Relaxed structures: P63/mmc MoS2(0001) on P-3m1 MgO2H2(0001)

1 cell of MoS2(0001) on 1 of MgO2H2(0001), with [1-210] along [11-20]; the film is strained by −1.7% and −1.7% in the plane and +1.4% along its normal. The learned potential PET-MAD placed the film on the substrate, for up to three pairs of terminations. DFT then relaxed up to 6 Å on each side of the interface, with the rest of the substrate held and the rest of the film rigid, and the same atoms of each slab alone.

The strained slab of P63/mmc MoS2(0001) alone (4 Mo and 8 S atoms), relaxed in r2SCAN+rVV10:
12
Lattice="3.1197 0 0 -1.5599 2.7018 0 0 0 35.84" pbc="T T F"
S 1.567 0.908 6.969
Mo 0.008 1.809 8.542
S 1.568 0.908 10.114
S 0.01 0.008 13.198
Mo 0.01 1.809 14.77
S 0.01 0.009 16.341
S 0.004 1.799 19.484
Mo -1.555 2.699 21.056
S 0.004 1.799 22.627
S 1.56 2.696 25.674
Mo 0.001 1.794 27.245
S 1.56 2.696 28.816
